Relaxed structures: Ni(001) on KCl(110) (rock salt structure)

The metal film is strained to fit the substrate, and the learned potential PET-MAD placed it. DFT then relaxed the substrate's upper half and the film's two nearest planes, with the rest of the film rigid.

The interface (8 Cl, 8 K and 36 Ni atoms), relaxed in r2SCAN+rVV10:
52
Lattice="4.4089 6.2352 0 -4.4089 6.2352 0 0 0 25.2801" pbc="T T F"
K 2.203 3.114 5.544
Cl -2.202 6.231 5.5
Cl 2.207 6.231 5.5
K 2.203 9.35 5.544
K 0 0 7.645
Cl 0 3.118 7.645
K 0 6.235 7.645
Cl 0 9.353 7.645
Cl -2.196 6.241 9.837
Cl 2.212 6.241 9.833
K -2.191 3.125 9.954
K -2.152 9.358 9.965
K 0.006 0.042 11.905
K 0.016 6.215 11.907
Cl 0.052 3.131 12.123
Cl 0.094 9.367 12.412
Ni 0.166 3.137 14.474
Ni -0.84 10.116 14.548
Ni 1.16 8.621 14.557
Ni -1.798 4.569 14.706
Ni 1.627 5.258 14.714
Ni 3.108 7.252 14.724
Ni -2.285 7.932 14.701
Ni -3.746 5.921 14.783
Ni -0.333 6.584 14.793
Ni 0.409 1.453 16.338
Ni -1.552 2.799 16.298
Ni 1.879 3.472 16.294
Ni -0.079 4.816 16.34
Ni -0.564 8.369 16.323
Ni 0.891 10.371 16.322
Ni 3.346 5.524 16.352
Ni -2.04 6.252 16.383
Ni 1.394 6.977 16.357
Ni 0.165 3.134 18.078
Ni -1.794 4.52 18.078
Ni 1.635 5.213 18.078
Ni -3.754 5.906 18.078
Ni -0.324 6.598 18.078
Ni 3.105 7.291 18.078
Ni -2.284 7.984 18.078
Ni 1.145 8.677 18.078
Ni -0.814 10.062 18.078
Ni 0.41 1.402 19.811
Ni -1.549 2.788 19.811
Ni 1.88 3.481 19.811
Ni -0.08 4.866 19.811
Ni 3.35 5.559 19.811
Ni -2.039 6.252 19.811
Ni 1.39 6.945 19.811
Ni -0.569 8.33 19.811
Ni 0.9 10.409 19.811

The substrate's slab alone (8 Cl and 8 K atoms), relaxed in r2SCAN+rVV10:
16
Lattice="4.4089 6.2352 0 -4.4089 6.2352 0 0 0 25.2801" pbc="T T F"
K 2.203 3.114 5.544
Cl -2.202 6.231 5.5
Cl 2.207 6.231 5.5
K 2.203 9.35 5.544
K 0 0 7.645
Cl 0 3.118 7.645
K 0 6.235 7.645
Cl 0 9.353 7.645
K -2.205 3.119 9.932
K 2.199 3.119 9.92
Cl -2.204 6.237 9.911
Cl 2.205 6.237 9.911
Cl 0.002 3.12 12.036
K -4.408 6.234 12.005
K 0.001 6.241 12.005
Cl 0.008 9.355 12.046

The substrate's slab alone (8 Cl and 8 K atoms), relaxed in r2SCAN+rVV10:
16
Lattice="4.4089 6.2352 0 -4.4089 6.2352 0 0 0 25.2801" pbc="T T F"
K 2.203 3.114 5.544
Cl -2.202 6.231 5.5
Cl 2.207 6.231 5.5
K 2.203 9.35 5.544
K 0 0 7.645
Cl 0 3.118 7.645
K 0 6.235 7.645
Cl 0 9.353 7.645
K -2.204 3.118 9.85
K 2.205 3.118 9.85
Cl -2.204 6.235 9.85
Cl 2.205 6.235 9.85
K 0.001 0 11.95
K 0.001 6.235 11.95
Cl -0.002 3.113 11.988
Cl -0.002 9.348 11.988

The strained film alone (36 Ni atoms), relaxed in r2SCAN+rVV10:
36
Lattice="4.4089 6.2352 0 -4.4089 6.2352 0 0 0 25.2801" pbc="T T F"
Ni 0.194 3.136 14.351
Ni -1.766 4.522 14.351
Ni 1.664 5.215 14.351
Ni -3.725 5.907 14.351
Ni -0.296 6.6 14.351
Ni 3.133 7.293 14.351
Ni -2.255 7.986 14.351
Ni 1.174 8.679 14.351
Ni -0.786 10.064 14.351
Ni 0.439 1.404 16.001
Ni -1.521 2.79 16.001
Ni 1.909 3.482 16.001
Ni -0.051 4.868 16.001
Ni 3.378 5.561 16.001
Ni -2.011 6.254 16.001
Ni 1.419 6.946 16.001
Ni -0.541 8.332 16.001
Ni 0.929 10.41 16.001
Ni 0.193 3.135 17.746
Ni -1.766 4.521 17.746
Ni 1.663 5.213 17.746
Ni -3.726 5.906 17.746
Ni -0.297 6.599 17.746
Ni 3.132 7.292 17.746
Ni -2.256 7.985 17.746
Ni 1.173 8.677 17.746
Ni -0.787 10.063 17.746
Ni 0.438 1.403 19.48
Ni -1.521 2.789 19.48
Ni 1.908 3.481 19.48
Ni -0.052 4.867 19.48
Ni 3.377 5.56 19.48
Ni -2.011 6.253 19.48
Ni 1.418 6.945 19.48
Ni -0.542 8.331 19.48
Ni 0.928 10.409 19.48
